Relaxed surfaces of Ta49Se17As6 (Pmm2)

Miller indices refer to the conventional cell with roughly a = 9.5 Å, b = 14.3 Å, c = 9.7 Å. A slab's termination, or an adsorbate's site, needn't be the most stable one. Unless it was free, the lattice is the bulk crystal's, which may come from another functional.

A (110) slab (12 As, 34 Se and 98 Ta atoms), relaxed in r2SCAN+rVV10 with the first 60 atoms held:
144
Lattice="9.7567 0 0 0 17.1405 0 0 0 30.0759" pbc="T T F"
Ta 7.337 5.275 12.045
Ta 0.771 5.263 12.061
Se 3.595 5.279 12.068
Ta 9.001 13.836 12.076
Ta 2.446 13.854 12.069
Se 6.168 13.864 12.065
Ta 7.325 1.949 12.706
Ta 0.783 1.975 12.723
As 3.64 1.951 12.707
As 6.158 10.545 12.723
Ta 8.994 10.546 12.723
Ta 2.419 10.55 12.726
Se 6.178 7.247 13.39
Ta 8.994 7.249 13.388
Ta 2.389 7.255 13.378
Ta 0.791 15.817 13.39
As 3.646 15.84 13.356
Ta 7.331 15.838 13.359
Ta 2.415 3.923 14.022
Ta 8.982 3.936 14.031
Se 6.167 3.955 14.044
Ta 0.784 12.534 14.05
Se 3.614 12.518 14.039
Ta 7.333 12.508 14.032
Ta 2.446 0.651 14.695
Se 6.168 0.651 14.684
Ta 9.001 0.651 14.714
Ta 0.771 9.237 14.711
Se 3.595 9.224 14.699
Ta 7.337 9.247 14.693
Ta 0.765 5.932 15.362
Se 3.567 5.932 15.362
Ta 7.378 5.932 15.362
Ta 2.473 14.502 15.362
Se 6.167 14.502 15.362
Ta 8.985 14.502 15.362
Ta 0.771 2.627 16.013
Se 3.595 2.641 16.025
Ta 7.337 2.618 16.031
Ta 2.446 11.214 16.029
Se 6.168 11.213 16.04
Ta 9.001 11.213 16.01
Ta 2.415 7.941 16.702
Se 6.167 7.909 16.68
Ta 8.982 7.928 16.693
Ta 0.784 16.47 16.674
Se 3.614 16.487 16.685
Ta 7.333 16.497 16.692
Ta 2.389 4.609 17.346
Se 6.178 4.617 17.334
Ta 8.994 4.615 17.336
Ta 0.791 13.187 17.334
As 3.646 13.165 17.368
Ta 7.331 13.166 17.365
Ta 2.419 1.314 17.998
As 6.158 1.319 18.001
Ta 8.994 1.319 18.001
Ta 0.783 9.889 18.001
As 3.64 9.913 18.017
Ta 7.325 9.915 18.018
Se 6.614 2.888 7.198
Se 3.209 11.517 7.183
Ta 9.073 2.344 7.637
Ta 0.735 11.007 7.553
Ta 7.767 10.975 7.612
Ta 2.158 2.331 7.748
Se 6.606 16.369 7.773
Se 3.238 7.85 7.911
Ta 0.668 8.261 8.107
Ta 9.096 16.785 8.098
Ta 7.68 7.916 8.234
Ta 2.157 16.56 8.244
Se 3.378 4.556 8.534
Se 6.388 13.072 8.504
Ta 0.69 4.447 8.814
Ta 9.092 13.097 8.819
Ta 7.501 4.606 8.869
Ta 2.33 13.231 8.878
Se 6.175 9.811 9.363
Ta 2.482 9.865 9.361
As 3.822 1.155 9.485
Ta 7.122 1.16 9.457
Ta 8.995 9.905 9.623
Ta 0.779 1.288 9.673
Ta 7.321 15.065 9.94
Ta 2.428 6.497 10.006
As 6.246 6.559 9.985
As 3.627 15.158 9.962
Ta 9.079 6.612 10.097
Ta 0.73 15.193 10.102
Ta 2.532 3.253 10.737
Se 6.126 3.257 10.739
Se 3.637 11.842 10.73
Ta 7.275 11.853 10.731
Ta 8.942 3.26 10.795
Ta 0.82 11.878 10.78
Ta 5.522 16.579 11.272
Se 3.593 8.52 11.373
Ta 0.809 8.567 11.425
Ta 7.272 8.551 11.433
Ta 8.858 17.104 11.42
Ta 2.472 17.112 11.455
Ta 0.804 6.609 18.646
Ta 7.301 6.593 18.641
Ta 2.52 15.17 18.636
Ta 8.959 15.182 18.638
Se 3.584 6.612 18.683
Se 6.156 15.169 18.686
Ta 5.54 12.071 19.141
Ta 0.803 3.296 19.288
Se 3.626 3.29 19.34
Ta 7.257 3.268 19.331
Ta 2.432 11.848 19.299
Ta 8.892 11.87 19.274
Ta 7.334 0.041 20.028
Ta 9.016 8.554 19.987
Ta 0.724 17.089 19.974
Se 3.567 0.024 20.093
Se 6.219 8.532 20.132
Ta 2.445 8.67 20.06
Ta 8.978 5.249 20.444
Ta 0.797 13.809 20.423
As 3.717 13.78 20.636
Ta 2.501 5.285 20.709
As 6.14 5.298 20.657
Ta 7.196 13.782 20.671
Ta 7.085 10.766 21.004
Ta 2.252 1.958 21.204
Ta 9.083 2.064 21.243
Ta 0.703 10.645 21.229
Se 6.39 1.985 21.517
As 3.439 10.587 21.526
Ta 2.152 15.691 21.805
Ta 0.69 6.957 21.926
Ta 7.668 7.048 21.866
Ta 9.134 15.484 21.962
Se 6.555 15.86 22.143
Se 3.259 7.305 22.16
Ta 7.639 4.134 22.423
Ta 2.145 12.693 22.403
Ta 9.095 12.749 22.445
Ta 0.666 4.228 22.503
Se 3.135 3.658 22.893
Se 6.654 12.312 22.977

A (110) slab (18 As, 51 Se and 147 Ta atoms), relaxed in r2SCAN+rVV10 with the first 60 atoms held:
216
Lattice="9.7567 0 0 0 17.1405 0 0 0 37.9879" pbc="T T F"
Ta 0.771 2.627 16.013
Se 3.595 2.641 16.025
Ta 7.337 2.618 16.031
Ta 2.446 11.214 16.029
Se 6.168 11.213 16.04
Ta 9.001 11.213 16.01
Ta 2.415 7.941 16.702
Se 6.167 7.909 16.68
Ta 8.982 7.928 16.693
Ta 0.784 16.47 16.674
Se 3.614 16.487 16.685
Ta 7.333 16.497 16.692
Ta 2.389 4.609 17.346
Se 6.178 4.617 17.334
Ta 8.994 4.615 17.336
Ta 0.791 13.187 17.334
As 3.646 13.165 17.368
Ta 7.331 13.166 17.365
Ta 2.419 1.314 17.998
As 6.158 1.319 18.001
Ta 8.994 1.319 18.001
Ta 0.783 9.889 18.001
As 3.64 9.913 18.017
Ta 7.325 9.915 18.018
Ta 9.001 15.168 18.648
Ta 0.771 6.601 18.663
Se 3.595 6.585 18.656
Ta 7.337 6.589 18.679
Se 6.168 15.141 18.659
Ta 2.446 15.151 18.654
Ta 0.763 3.294 19.318
Se 3.592 3.294 19.318
Ta 7.329 3.294 19.318
Ta 2.428 11.864 19.318
Ta 5.742 11.864 19.318
Ta 8.971 11.864 19.318
Se 3.595 0.003 19.98
Ta 7.337 -0.001 19.957
Ta 2.446 8.578 19.981
Se 6.168 8.588 19.977
Ta 9.001 8.56 19.988
Ta 0.771 17.127 19.973
Ta 2.419 5.274 20.638
As 6.158 5.268 20.635
Ta 8.994 5.269 20.635
Ta 0.783 13.839 20.635
As 3.64 13.815 20.619
Ta 7.325 13.813 20.618
Ta 2.389 1.979 21.29
Se 6.178 1.971 21.302
Ta 8.994 1.972 21.3
Ta 0.791 10.541 21.302
As 3.646 10.563 21.268
Ta 7.331 10.562 21.271
Ta 7.333 7.231 21.944
Ta 2.415 15.787 21.934
Ta 8.982 15.8 21.943
Se 3.614 7.242 21.951
Ta 0.784 7.258 21.962
Se 6.167 15.819 21.955
Se 6.613 2.905 7.206
Se 3.201 11.537 7.187
Ta 0.73 11.022 7.569
Ta 7.765 10.981 7.626
Ta 9.07 2.364 7.659
Se 6.611 16.395 7.735
Ta 2.154 2.334 7.776
Se 3.228 7.858 7.899
Ta 0.664 8.277 8.123
Ta 9.09 16.814 8.107
Ta 7.682 7.929 8.254
Ta 2.139 16.574 8.255
Se 3.372 4.554 8.534
Se 6.391 13.091 8.485
Ta 0.689 4.452 8.837
Ta 9.088 13.111 8.832
Ta 7.504 4.618 8.885
Ta 2.319 13.256 8.881
Se 6.177 9.826 9.379
Ta 2.484 9.878 9.354
As 3.818 1.155 9.508
Ta 7.103 1.168 9.461
Ta 8.992 9.92 9.646
Ta 0.769 1.3 9.705
Ta 7.32 15.1 9.908
Ta 2.43 6.5 9.995
As 6.25 6.573 9.997
As 3.613 15.188 9.96
Ta 9.081 6.619 10.117
Ta 0.721 15.211 10.123
Se 6.092 3.273 10.72
Se 3.649 11.868 10.713
Ta 7.264 11.886 10.729
Ta 2.539 3.25 10.76
Ta 8.916 3.261 10.825
Ta 0.828 11.893 10.794
Se 3.612 8.522 11.349
Ta 5.514 16.596 11.282
Ta 0.82 8.574 11.435
Ta 8.835 17.114 11.439
Ta 7.268 8.558 11.451
Ta 2.474 17.122 11.491
Se 3.643 5.29 12.019
Se 6.115 13.961 11.971
Ta 0.794 5.255 12.066
Ta 7.31 5.273 12.06
Ta 8.969 13.847 12.075
Ta 2.479 13.885 12.07
Ta 7.198 1.899 12.673
Ta 2.466 10.544 12.684
As 6.153 10.567 12.718
Ta 0.765 1.975 12.767
As 3.671 1.953 12.751
Ta 8.994 10.564 12.753
Ta 2.427 7.239 13.345
Se 6.159 7.228 13.407
Ta 8.994 7.246 13.387
Ta 0.78 15.816 13.394
As 3.68 15.848 13.405
Ta 7.309 15.81 13.398
Ta 2.444 3.939 14.018
Se 6.15 3.937 14.045
Ta 8.967 3.934 14.034
Ta 0.793 12.537 14.042
Se 3.623 12.514 14.033
Ta 7.31 12.525 14.006
Se 6.15 0.647 14.71
Ta 8.975 0.65 14.709
Ta 2.445 0.659 14.708
Ta 0.777 9.232 14.709
Se 3.598 9.216 14.687
Ta 7.331 9.245 14.684
Ta 0.768 5.931 15.356
Se 3.578 5.93 15.363
Ta 7.369 5.927 15.359
Ta 2.478 14.498 15.366
Se 6.153 14.491 15.379
Ta 8.98 14.5 15.361
Se 3.595 3.942 22.617
Ta 0.764 3.952 22.631
Ta 7.321 3.974 22.628
Ta 2.448 12.52 22.607
Se 6.151 12.522 22.575
Ta 8.996 12.519 22.625
Ta 8.987 9.247 23.243
Se 6.144 9.25 23.232
Ta 0.767 0.654 23.277
Se 3.565 0.656 23.29
Ta 7.36 0.652 23.281
Ta 2.478 9.242 23.251
Ta 2.448 5.913 23.944
Ta 8.978 5.914 23.917
Ta 0.775 14.487 23.936
Se 3.601 14.512 23.946
Se 6.143 5.975 24.004
Ta 7.307 14.471 23.958
Se 6.113 2.639 24.591
Ta 8.958 2.638 24.603
Ta 2.424 2.667 24.645
Ta 0.795 11.197 24.582
Se 3.638 11.225 24.58
Ta 7.313 11.227 24.599
Ta 0.775 7.89 25.207
As 3.57 7.89 25.219
Ta 7.39 7.974 25.171
Se 6.148 16.462 25.232
Ta 8.978 16.459 25.215
Ta 2.436 16.465 25.306
Ta 0.75 4.59 25.92
As 6.122 13.134 25.94
Ta 2.461 13.154 25.916
Ta 8.974 13.16 25.906
As 3.661 4.635 26.022
Ta 7.198 4.624 25.972
Ta 7.265 1.307 26.542
Ta 2.51 9.891 26.528
Ta 8.953 9.908 26.531
Ta 0.788 1.319 26.55
Se 3.577 1.333 26.626
Se 6.127 9.846 26.573
Ta 5.49 6.931 26.881
Ta 8.845 6.594 27.145
Ta 2.404 6.561 27.221
Ta 0.799 15.144 27.188
Ta 7.234 15.11 27.232
Se 3.63 15.13 27.284
Ta 8.956 3.264 27.881
Ta 0.716 11.798 27.871
Ta 7.323 11.886 27.946
Ta 2.4 3.385 28.002
Se 3.572 11.862 28.001
Se 6.155 3.234 28.071
Ta 0.767 8.52 28.309
Ta 8.952 17.094 28.331
As 3.692 8.478 28.541
Ta 7.191 8.535 28.557
Ta 2.477 17.125 28.633
As 6.114 17.137 28.55
Ta 6.966 5.529 28.814
Ta 0.628 5.361 29.123
Ta 2.228 13.782 29.123
Ta 9.064 13.915 29.139
Se 6.374 13.83 29.426
As 3.305 5.287 29.516
Ta 2.145 10.413 29.706
Ta 0.653 1.671 29.81
Ta 7.639 1.743 29.772
Ta 9.141 10.184 29.881
Se 3.221 2.004 30.092
Se 6.559 10.58 30.063
Ta 2.074 7.436 30.308
Ta 9.036 7.449 30.32
Ta 7.606 15.981 30.321
Ta 0.624 16.084 30.399
Se 6.569 7.04 30.812
Se 3.087 15.495 30.814

A (110) slab (12 As, 34 Se and 98 Ta atoms), relaxed in r2SCAN+rVV10 with the first 66 atoms held:
144
Lattice="9.7567 0 0 0 17.1405 0 0 0 30.7239" pbc="T T F"
Ta 7.337 5.275 12.045
Ta 0.771 5.263 12.061
Se 3.595 5.279 12.068
Ta 9.001 13.836 12.076
Ta 2.446 13.854 12.069
Se 6.168 13.864 12.065
Ta 7.325 1.949 12.706
Ta 0.783 1.975 12.723
As 3.64 1.951 12.707
As 6.158 10.545 12.723
Ta 8.994 10.546 12.723
Ta 2.419 10.55 12.726
Se 6.178 7.247 13.39
Ta 8.994 7.249 13.388
Ta 2.389 7.255 13.378
Ta 0.791 15.817 13.39
As 3.646 15.84 13.356
Ta 7.331 15.838 13.359
Ta 2.415 3.923 14.022
Ta 8.982 3.936 14.031
Se 6.167 3.955 14.044
Ta 0.784 12.534 14.05
Se 3.614 12.518 14.039
Ta 7.333 12.508 14.032
Ta 2.446 0.651 14.695
Se 6.168 0.651 14.684
Ta 9.001 0.651 14.714
Ta 0.771 9.237 14.711
Se 3.595 9.224 14.699
Ta 7.337 9.247 14.693
Ta 0.765 5.932 15.362
Se 3.567 5.932 15.362
Ta 7.378 5.932 15.362
Ta 2.473 14.502 15.362
Se 6.167 14.502 15.362
Ta 8.985 14.502 15.362
Ta 0.771 2.627 16.013
Se 3.595 2.641 16.025
Ta 7.337 2.618 16.031
Ta 2.446 11.214 16.029
Se 6.168 11.213 16.04
Ta 9.001 11.213 16.01
Ta 2.415 7.941 16.702
Se 6.167 7.909 16.68
Ta 8.982 7.928 16.693
Ta 0.784 16.47 16.674
Se 3.614 16.487 16.685
Ta 7.333 16.497 16.692
Ta 2.389 4.609 17.346
Se 6.178 4.617 17.334
Ta 8.994 4.615 17.336
Ta 0.791 13.187 17.334
As 3.646 13.165 17.368
Ta 7.331 13.166 17.365
Ta 2.419 1.314 17.998
As 6.158 1.319 18.001
Ta 8.994 1.319 18.001
Ta 0.783 9.889 18.001
As 3.64 9.913 18.017
Ta 7.325 9.915 18.018
Ta 9.001 15.168 18.648
Ta 0.771 6.601 18.663
Se 3.595 6.585 18.656
Ta 7.337 6.589 18.679
Se 6.168 15.141 18.659
Ta 2.446 15.151 18.654
Se 6.649 2.947 7.124
Ta 9.116 2.386 7.559
Ta 2.155 2.426 7.698
Se 3.176 8.232 7.815
Se 6.636 16.398 7.753
Ta 9.137 16.787 8.096
Ta 0.728 7.639 8.24
Ta 2.156 16.606 8.229
Ta 7.686 7.672 8.295
Se 3.388 4.623 8.538
Se 6.347 13.18 8.678
Ta 0.671 4.541 8.78
Ta 7.478 4.664 8.844
Ta 2.055 13.156 8.964
Ta 8.929 13.33 9.057
Se 6.415 9.85 9.181
Ta 7.214 1.272 9.321
As 3.764 1.187 9.416
Ta 9.09 9.782 9.482
Ta 2.269 9.918 9.505
Ta 0.802 1.334 9.628
As 6.154 6.542 10.046
Ta 2.479 6.563 10.002
As 3.58 15.14 9.958
Ta 0.724 15.229 10.138
Ta 7.14 15.293 10.074
Ta 9.015 6.539 10.199
Se 6.107 3.213 10.731
Ta 2.55 3.27 10.723
Se 3.564 11.84 10.676
Ta 7.286 11.814 10.694
Ta 8.958 3.286 10.766
Ta 0.727 11.873 10.811
Ta 8.879 0.007 11.429
Ta 5.593 0.266 11.365
Ta 0.796 8.539 11.421
Se 3.615 8.56 11.367
Ta 7.274 8.578 11.377
Ta 2.485 17.091 11.417
Ta 0.811 3.287 19.292
Ta 7.267 3.295 19.296
Ta 2.429 11.865 19.301
Ta 8.89 11.907 19.31
Ta 5.487 12.29 19.293
Se 3.606 3.325 19.352
Ta 8.962 8.637 19.914
Ta 0.825 17.124 19.943
Se 3.654 0.012 19.992
Ta 2.508 8.637 20.044
Ta 7.269 17.133 19.991
Se 6.198 8.571 20.086
Ta 0.765 13.867 20.532
Ta 9.098 5.242 20.6
Ta 2.436 5.306 20.712
As 6.262 5.301 20.738
As 3.688 13.816 20.679
Ta 7.255 13.873 20.767
Ta 7.016 10.81 21.048
Ta 8.997 1.934 21.107
Ta 0.731 10.619 21.216
Ta 2.487 1.965 21.374
Se 6.183 2.023 21.375
As 3.635 10.651 21.385
Ta 0.757 7.496 21.741
Ta 2.369 15.722 21.842
Ta 7.739 7.128 21.851
Ta 9.112 15.848 21.909
Se 3.321 7.289 22.145
Se 6.4 15.883 22.214
Ta 2.159 12.656 22.403
Ta 9.053 12.652 22.426
Ta 7.687 3.94 22.471
Ta 0.68 3.581 22.602
Se 3.248 3.995 22.818
Ta 7.789 0.836 23.122
Se 6.631 12.358 23.054
Ta 0.741 0.821 23.182
Se 3.224 0.327 23.526

A (110) slab (18 As, 51 Se and 147 Ta atoms), relaxed in r2SCAN+rVV10 with the first 66 atoms held:
216
Lattice="9.7567 0 0 0 17.1405 0 0 0 38.6359" pbc="T T F"
Ta 0.771 2.627 16.013
Se 3.595 2.641 16.025
Ta 7.337 2.618 16.031
Ta 2.446 11.214 16.029
Se 6.168 11.213 16.04
Ta 9.001 11.213 16.01
Ta 2.415 7.941 16.702
Se 6.167 7.909 16.68
Ta 8.982 7.928 16.693
Ta 0.784 16.47 16.674
Se 3.614 16.487 16.685
Ta 7.333 16.497 16.692
Ta 2.389 4.609 17.346
Se 6.178 4.617 17.334
Ta 8.994 4.615 17.336
Ta 0.791 13.187 17.334
As 3.646 13.165 17.368
Ta 7.331 13.166 17.365
Ta 2.419 1.314 17.998
As 6.158 1.319 18.001
Ta 8.994 1.319 18.001
Ta 0.783 9.889 18.001
As 3.64 9.913 18.017
Ta 7.325 9.915 18.018
Ta 9.001 15.168 18.648
Ta 0.771 6.601 18.663
Se 3.595 6.585 18.656
Ta 7.337 6.589 18.679
Se 6.168 15.141 18.659
Ta 2.446 15.151 18.654
Ta 0.763 3.294 19.318
Se 3.592 3.294 19.318
Ta 7.329 3.294 19.318
Ta 2.428 11.864 19.318
Ta 5.742 11.864 19.318
Ta 8.971 11.864 19.318
Se 3.595 0.003 19.98
Ta 7.337 -0.001 19.957
Ta 2.446 8.578 19.981
Se 6.168 8.588 19.977
Ta 9.001 8.56 19.988
Ta 0.771 17.127 19.973
Ta 2.419 5.274 20.638
As 6.158 5.268 20.635
Ta 8.994 5.269 20.635
Ta 0.783 13.839 20.635
As 3.64 13.815 20.619
Ta 7.325 13.813 20.618
Ta 2.389 1.979 21.29
Se 6.178 1.971 21.302
Ta 8.994 1.972 21.3
Ta 0.791 10.541 21.302
As 3.646 10.563 21.268
Ta 7.331 10.562 21.271
Ta 7.333 7.231 21.944
Ta 2.415 15.787 21.934
Ta 8.982 15.8 21.943
Se 3.614 7.242 21.951
Ta 0.784 7.258 21.962
Se 6.167 15.819 21.955
Se 3.595 3.947 22.611
Ta 0.771 3.961 22.623
Ta 7.337 3.97 22.605
Ta 2.446 12.515 22.607
Se 6.168 12.515 22.596
Ta 9.001 12.515 22.626
Se 6.66 2.957 7.143
Ta 9.12 2.385 7.586
Ta 2.174 2.429 7.739
Se 3.132 8.252 7.811
Se 6.6 16.431 7.791
Ta 9.106 16.79 8.127
Ta 2.121 16.645 8.244
Ta 0.702 7.609 8.261
Ta 7.674 7.649 8.316
Se 3.396 4.63 8.546
Se 6.309 13.206 8.697
Ta 0.674 4.541 8.81
Ta 7.48 4.677 8.861
Ta 1.969 13.133 8.954
Ta 8.869 13.486 9.042
Se 6.413 9.854 9.157
As 3.78 1.169 9.436
Ta 7.2 1.306 9.356
Ta 9.069 9.772 9.496
Ta 2.216 9.943 9.496
Ta 0.789 1.344 9.664
As 3.524 15.109 9.925
Ta 2.477 6.575 10.001
As 6.138 6.537 10.062
Ta 7.041 15.339 10.121
Ta 9.009 6.53 10.247
Ta 0.699 15.263 10.166
Ta 2.57 3.274 10.738
Se 3.521 11.85 10.651
Ta 7.269 11.811 10.686
Se 6.084 3.222 10.763
Ta 8.962 3.309 10.795
Ta 0.663 11.899 10.824
Se 3.613 8.588 11.341
Ta 0.79 8.543 11.437
Ta 7.26 8.568 11.371
Ta 2.483 17.072 11.423
Ta 8.832 0.039 11.461
Ta 5.53 0.442 11.49
Se 3.636 5.31 12.038
Ta 0.821 5.252 12.1
Ta 7.28 5.278 12.089
Ta 2.454 13.842 12.058
Se 6.09 13.819 12.051
Ta 8.908 13.892 12.073
As 6.118 10.537 12.687
Ta 8.959 10.543 12.738
Ta 2.444 10.558 12.726
Ta 0.786 1.98 12.751
As 3.605 1.957 12.756
Ta 7.358 2.058 12.762
Ta 2.432 7.273 13.346
As 3.703 15.808 13.331
Ta 7.223 15.847 13.324
Se 6.163 7.267 13.396
Ta 8.987 7.252 13.409
Ta 0.776 15.828 13.402
Ta 2.462 3.949 14.023
Ta 0.765 12.543 14.046
Se 3.605 12.517 14.033
Ta 7.296 12.492 14.005
Se 6.13 3.981 14.091
Ta 8.985 3.959 14.062
Ta 2.455 0.628 14.694
Ta 8.987 0.64 14.72
Se 6.157 0.662 14.666
Ta 0.776 9.24 14.705
Se 3.606 9.23 14.696
Ta 7.319 9.249 14.677
Ta 8.969 14.501 15.346
Ta 0.776 5.94 15.366
Se 3.578 5.949 15.364
Ta 7.369 5.946 15.363
Ta 2.47 14.496 15.355
Se 6.16 14.492 15.369
Se 6.145 9.242 23.228
Ta 8.988 9.242 23.242
Ta 0.767 0.659 23.285
Se 3.568 0.66 23.287
Ta 7.367 0.652 23.28
Ta 2.477 9.237 23.255
Ta 2.436 5.911 23.938
Ta 8.977 5.921 23.914
Ta 0.778 14.494 23.928
Se 3.602 14.517 23.947
Se 6.153 5.959 23.987
Ta 7.326 14.486 23.95
Se 6.142 2.623 24.604
Ta 8.971 2.649 24.6
Ta 0.802 11.198 24.58
Se 3.634 11.222 24.581
Ta 7.307 11.21 24.605
Ta 2.428 2.665 24.653
Ta 0.776 7.901 25.225
As 3.571 7.868 25.223
Ta 7.397 7.959 25.169
Se 6.158 16.496 25.239
Ta 8.99 16.475 25.248
Ta 2.428 16.47 25.298
Ta 0.757 4.623 25.892
As 6.146 13.157 25.906
Ta 8.994 13.156 25.881
Ta 7.194 4.626 25.975
As 3.664 4.653 26.007
Ta 2.482 13.171 25.953
Ta 2.509 9.854 26.542
Ta 8.959 9.918 26.521
Ta 0.777 1.344 26.569
Se 3.591 1.305 26.645
Ta 7.305 1.305 26.594
Se 6.102 9.773 26.575
Ta 5.487 6.993 26.937
Ta 2.393 6.562 27.246
Ta 8.844 6.636 27.163
Ta 0.819 15.132 27.193
Ta 7.259 15.141 27.19
Se 3.629 15.182 27.292
Ta 8.91 3.347 27.81
Ta 0.838 11.826 27.83
Se 3.69 11.839 27.914
Ta 7.241 11.822 27.882
Ta 2.44 3.352 27.988
Se 6.156 3.254 28.071
Ta 0.734 8.589 28.39
Ta 9.095 17.082 28.497
Ta 2.402 0.002 28.648
As 3.69 8.459 28.574
Ta 7.207 8.583 28.623
As 6.257 17.134 28.644
Ta 6.952 5.564 28.848
Ta 8.99 13.763 28.991
Ta 0.591 5.356 29.128
Ta 2.488 13.796 29.287
Se 6.183 13.86 29.274
As 3.313 5.283 29.501
Ta 0.7 2.23 29.671
Ta 2.362 10.413 29.723
Ta 7.737 1.794 29.783
Ta 9.1 10.542 29.799
Se 3.256 1.972 30.095
Se 6.392 10.587 30.11
Ta 2.048 7.417 30.309
Ta 8.968 7.439 30.309
Ta 7.682 15.777 30.365
Ta 0.667 15.403 30.501
Se 3.229 15.826 30.747
Se 6.523 7.064 30.863
Ta 7.787 12.67 31.016
Ta 0.737 12.644 31.075
Se 3.22 12.158 31.422

A (011) slab (12 As, 34 Se and 98 Ta atoms), relaxed in r2SCAN+rVV10 with the first 104 atoms held:
144
Lattice="9.5099 0 0 0 17.2786 0 0 0 35.586" pbc="T T F"
Ta 2.375 4.349 12.388
Ta 7.135 4.349 12.388
Ta 2.384 7.234 12.375
Ta 7.126 7.234 12.375
Ta 2.347 15.909 12.427
Ta 7.163 15.909 12.427
Ta 2.391 1.535 12.463
Ta 7.119 1.535 12.463
Se 2.366 13.304 12.8
Se 7.144 13.304 12.8
Se 0 7.899 13.347
Se 4.755 7.913 13.368
Ta 0 2.401 13.735
Ta 4.755 2.395 13.74
Ta 4.755 5.286 13.743
Ta 0 13.972 13.745
Ta 0 5.256 13.76
Ta 4.755 13.931 13.783
Ta 0 16.835 13.781
Ta 4.755 16.843 13.792
As 4.755 11.321 14.146
Se 0 11.328 14.151
Se 2.378 5.958 14.708
Se 7.132 5.958 14.708
Ta 2.385 0.447 15.082
Ta 7.125 0.447 15.082
Ta 2.375 3.334 15.112
Ta 7.134 3.334 15.112
Ta 2.395 11.997 15.111
Ta 7.115 11.997 15.111
Ta 2.391 14.89 15.148
Ta 7.119 14.89 15.148
Se 2.37 9.373 15.502
Se 7.14 9.373 15.502
As 0 3.991 16.11
Se 4.755 4.009 16.065
Ta 0 1.371 16.433
Ta 0 15.762 16.416
Ta 4.755 15.769 16.412
Ta 4.755 1.396 16.47
Ta 4.755 10.023 16.452
Ta 0 10.051 16.492
Ta 0 12.937 16.461
Ta 4.755 12.923 16.485
Se 0 7.406 16.835
As 4.755 7.403 16.826
As 2.344 2.059 17.439
As 7.166 2.059 17.439
Ta 2.375 13.8 17.743
Ta 7.135 13.8 17.743
Ta 2.395 8.058 17.806
Ta 7.115 8.058 17.806
Ta 2.373 10.963 17.826
Ta 7.137 10.963 17.826
Ta 2.375 16.707 17.784
Ta 7.134 16.707 17.784
Se 2.366 5.431 18.187
Se 7.144 5.431 18.187
As 0 0.12 18.758
Se 4.755 0.072 18.759
Ta 4.755 6.119 19.128
Ta 0 11.826 19.087
Ta 4.755 11.825 19.085
Ta 4.755 14.724 19.108
Ta 0 14.751 19.086
Ta 0 3.242 19.168
Ta 0 6.069 19.152
Ta 0 8.976 19.171
Ta 4.755 9.004 19.167
Se 4.755 3.482 19.519
Se 2.378 15.38 20.084
Se 7.132 15.38 20.084
Ta 2.375 9.858 20.44
Ta 7.135 9.858 20.44
Ta 2.384 12.743 20.428
Ta 7.126 12.743 20.428
Ta 2.347 4.14 20.48
Ta 7.163 4.14 20.48
Ta 2.391 7.044 20.516
Ta 7.119 7.044 20.516
Se 2.366 1.535 20.853
Se 7.144 1.535 20.853
Se 0 13.408 21.399
Se 4.755 13.422 21.42
Ta 0 2.203 21.797
Ta 4.755 2.162 21.835
Ta 0 5.066 21.833
Ta 4.755 5.073 21.845
Ta 0 7.91 21.788
Ta 4.755 7.904 21.793
Ta 0 10.765 21.812
Ta 4.755 10.795 21.796
Se 0 16.838 22.204
As 4.755 16.83 22.198
Se 2.378 11.467 22.761
Se 7.132 11.467 22.761
Ta 2.385 5.956 23.135
Ta 7.125 5.956 23.135
Ta 2.395 0.228 23.163
Ta 7.115 0.228 23.163
Ta 2.391 3.121 23.2
Ta 7.119 3.121 23.2
Ta 2.375 8.843 23.164
Ta 7.134 8.843 23.164
Se 2.37 4.463 7.508
Se 7.14 4.463 7.508
Ta 0 4.546 8.632
Ta 4.755 4.508 8.612
Se 0 1.91 8.714
As 4.755 1.906 8.73
Ta 2.394 2.611 9.699
Ta 7.116 2.611 9.699
Ta 2.375 5.508 9.92
Ta 7.135 5.508 9.92
Se 2.338 17.188 10.095
Se 7.172 17.188 10.095
Ta 0 0.595 11.11
Ta 4.755 0.634 11.05
Ta 0 3.465 11.11
Ta 4.755 3.48 11.116
Ta 0 6.243 11.107
Ta 4.755 6.249 11.101
Ta 0 15.132 11.258
Se 4.755 15.251 11.438
As 0 9.489 24.115
Se 4.755 9.524 24.147
Ta 0 1.246 24.442
Ta 4.755 1.194 24.445
Ta 0 3.993 24.456
Ta 4.755 4.001 24.478
Ta 0 6.86 24.531
Ta 4.755 6.867 24.539
As 2.388 7.499 25.477
As 7.122 7.499 25.477
Ta 2.377 1.951 25.638
Ta 7.133 1.951 25.638
Ta 2.367 4.853 25.879
Ta 7.143 4.853 25.879
As 0 5.502 26.838
Se 4.755 5.518 26.908
Ta 0 2.915 26.955
Ta 4.755 2.899 26.961
Se 2.387 2.94 28.069
Se 7.123 2.94 28.069
